Relaxed structures from a DFT study of CCHO adsorbed on Mo(321)

They can include metastable forms and reference structures, such as a clean host or a free molecule. Learned potentials proposed many of the starting structures, and made any amorphous part.

A slab (C2HMo66O), relaxed in rev-vdW-DF2 with the first 30 atoms held:
70
Lattice="9.9571 0 0 -1.9914 11.1768 0 0 0 25" pbc="T T F"
Mo 0 0 6
Mo 7.966 1.863 6
Mo 5.974 3.726 6
Mo 3.983 5.588 6
Mo 1.991 7.451 6
Mo 0 9.314 6
Mo 2.987 0.532 6.841
Mo 0.996 2.395 6.841
Mo 8.961 4.258 6.841
Mo 6.97 6.121 6.841
Mo 4.978 7.983 6.841
Mo 2.987 9.846 6.841
Mo 5.974 1.065 7.683
Mo 3.983 2.927 7.683
Mo 1.991 4.79 7.683
Mo 0 6.653 7.683
Mo 7.966 8.516 7.683
Mo 5.974 10.379 7.683
Mo 8.961 1.597 8.525
Mo 6.97 3.46 8.525
Mo 4.978 5.322 8.525
Mo 2.987 7.185 8.525
Mo 0.996 9.048 8.525
Mo -0.996 10.911 8.525
Mo 3.983 0.266 9.366
Mo 1.991 2.129 9.366
Mo 0 3.992 9.366
Mo 7.966 5.854 9.366
Mo 5.974 7.717 9.366
Mo 3.983 9.58 9.366
Mo 6.97 0.794 10.175
Mo 4.996 2.658 10.217
Mo 3.008 4.525 10.216
Mo 1.015 6.378 10.22
Mo -0.975 8.242 10.219
Mo 6.979 10.107 10.22
Mo 0.039 1.3 11.068
Mo 8.002 3.164 11.076
Mo 6.013 5.034 11.069
Mo 4.023 6.892 11.073
Mo 2.032 8.758 11.074
Mo 0.041 10.631 11.074
Mo 4.998 0.002 11.877
Mo 3.046 1.867 11.882
Mo 1.03 3.684 11.916
Mo -0.964 5.564 11.914
Mo 7.003 7.429 11.914
Mo 4.999 9.313 11.906
Mo 7.941 0.52 12.731
Mo 5.997 2.374 12.776
Mo 4.001 4.26 12.78
Mo 2.008 6.099 12.764
Mo 0.034 7.965 12.782
Mo 8.043 9.806 12.766
Mo 0.931 1.047 13.543
Mo 8.912 2.977 13.516
Mo 6.938 4.803 13.491
Mo 4.936 6.659 13.483
Mo 3.007 8.541 13.474
Mo 1.017 10.413 13.478
Mo 3.963 1.563 14.227
Mo 1.948 3.413 14.22
Mo -0.019 5.29 14.224
Mo 7.928 7.169 14.237
Mo 6.051 9.104 14.276
Mo 3.897 10.956 14.338
C 9.175 0.108 14.415
C 6.702 10.738 15.635
O 5.334 10.586 15.793
H 7.29 10.562 16.542

A slab (C2HMo66O), relaxed in rev-vdW-DF2 with the first 30 atoms held:
70
Lattice="9.9571 0 0 -1.9914 11.1768 0 0 0 25" pbc="T T F"
Mo 0 0 6
Mo 7.966 1.863 6
Mo 5.974 3.726 6
Mo 3.983 5.588 6
Mo 1.991 7.451 6
Mo 0 9.314 6
Mo 2.987 0.532 6.841
Mo 0.996 2.395 6.841
Mo 8.961 4.258 6.841
Mo 6.97 6.121 6.841
Mo 4.978 7.983 6.841
Mo 2.987 9.846 6.841
Mo 5.974 1.065 7.683
Mo 3.983 2.927 7.683
Mo 1.991 4.79 7.683
Mo 0 6.653 7.683
Mo 7.966 8.516 7.683
Mo 5.974 10.379 7.683
Mo 8.961 1.597 8.525
Mo 6.97 3.46 8.525
Mo 4.978 5.322 8.525
Mo 2.987 7.185 8.525
Mo 0.996 9.048 8.525
Mo -0.996 10.911 8.525
Mo 3.983 0.266 9.366
Mo 1.991 2.129 9.366
Mo 0 3.992 9.366
Mo 7.966 5.854 9.366
Mo 5.974 7.717 9.366
Mo 3.983 9.58 9.366
Mo 6.977 0.793 10.185
Mo 4.994 2.658 10.218
Mo 3.006 4.526 10.212
Mo 1.015 6.381 10.215
Mo -0.972 8.245 10.214
Mo 6.979 10.115 10.242
Mo 0.038 1.296 11.07
Mo 7.995 3.16 11.072
Mo 6.008 5.035 11.062
Mo 4.022 6.897 11.067
Mo 2.036 8.761 11.069
Mo 0.031 10.632 11.081
Mo 4.992 0.008 11.874
Mo 3.038 1.87 11.883
Mo 1.028 3.687 11.91
Mo -0.957 5.572 11.905
Mo 7.012 7.411 11.889
Mo 5.005 9.31 11.93
Mo 7.947 0.542 12.811
Mo 5.974 2.384 12.763
Mo 3.992 4.257 12.779
Mo 2.011 6.102 12.761
Mo 0.039 7.966 12.779
Mo 8.008 9.763 12.811
Mo 8.92 3.024 13.482
Mo 6.924 4.819 13.494
Mo 4.949 6.662 13.494
Mo 2.993 8.551 13.471
Mo 1.019 10.413 13.468
Mo 0.941 1.055 13.551
Mo 3.965 1.566 14.228
Mo 1.948 3.421 14.221
Mo -0.012 5.306 14.228
Mo 7.924 7.131 14.242
Mo 6.023 8.976 14.265
Mo 3.926 10.966 14.332
C 7.343 11.115 14.403
C 8.219 0.293 15.218
O 5.396 10.437 15.721
H 8.202 1.193 15.847

A slab (C2HMo66O), relaxed in rev-vdW-DF2 with the first 30 atoms held:
70
Lattice="9.9571 0 0 -1.9914 11.1768 0 0 0 25" pbc="T T F"
Mo 0 0 6
Mo 7.966 1.863 6
Mo 5.974 3.726 6
Mo 3.983 5.588 6
Mo 1.991 7.451 6
Mo 0 9.314 6
Mo 2.987 0.532 6.841
Mo 0.996 2.395 6.841
Mo 8.961 4.258 6.841
Mo 6.97 6.121 6.841
Mo 4.978 7.983 6.841
Mo 2.987 9.846 6.841
Mo 5.974 1.065 7.683
Mo 3.983 2.927 7.683
Mo 1.991 4.79 7.683
Mo 0 6.653 7.683
Mo 7.966 8.516 7.683
Mo 5.974 10.379 7.683
Mo 8.961 1.597 8.525
Mo 6.97 3.46 8.525
Mo 4.978 5.322 8.525
Mo 2.987 7.185 8.525
Mo 0.996 9.048 8.525
Mo -0.996 10.911 8.525
Mo 3.983 0.266 9.366
Mo 1.991 2.129 9.366
Mo 0 3.992 9.366
Mo 7.966 5.854 9.366
Mo 5.974 7.717 9.366
Mo 3.983 9.58 9.366
Mo 6.986 0.795 10.219
Mo 4.998 2.663 10.211
Mo 3.006 4.518 10.215
Mo 1.019 6.382 10.214
Mo -0.986 8.252 10.242
Mo 6.977 10.107 10.185
Mo 0.03 1.298 11.072
Mo 8 3.171 11.062
Mo 6.013 5.034 11.067
Mo 4.027 6.898 11.069
Mo 2.023 8.769 11.08
Mo 0.038 10.61 11.07
Mo 5.03 0.007 11.883
Mo 3.019 1.824 11.911
Mo 1.034 3.709 11.905
Mo -0.954 5.548 11.89
Mo 6.997 7.447 11.93
Mo 4.993 9.321 11.874
Mo 7.966 0.521 12.763
Mo 5.983 2.394 12.779
Mo 4.003 4.239 12.761
Mo 2.031 6.103 12.779
Mo 0.042 7.901 12.811
Mo 7.948 9.856 12.81
Mo 0.953 1.16 13.483
Mo 8.915 2.955 13.493
Mo 6.94 4.799 13.494
Mo 4.985 6.689 13.472
Mo 3.011 8.55 13.468
Mo 0.942 10.369 13.55
Mo 3.94 1.557 14.221
Mo 1.98 3.442 14.227
Mo -0.041 5.269 14.242
Mo 3.965 10.88 14.227
Mo 8.016 7.112 14.266
Mo 5.917 9.1 14.331
C -0.623 9.252 14.402
C 8.22 9.61 15.216
O 7.388 8.58 15.72
H -1.753 10.511 15.844
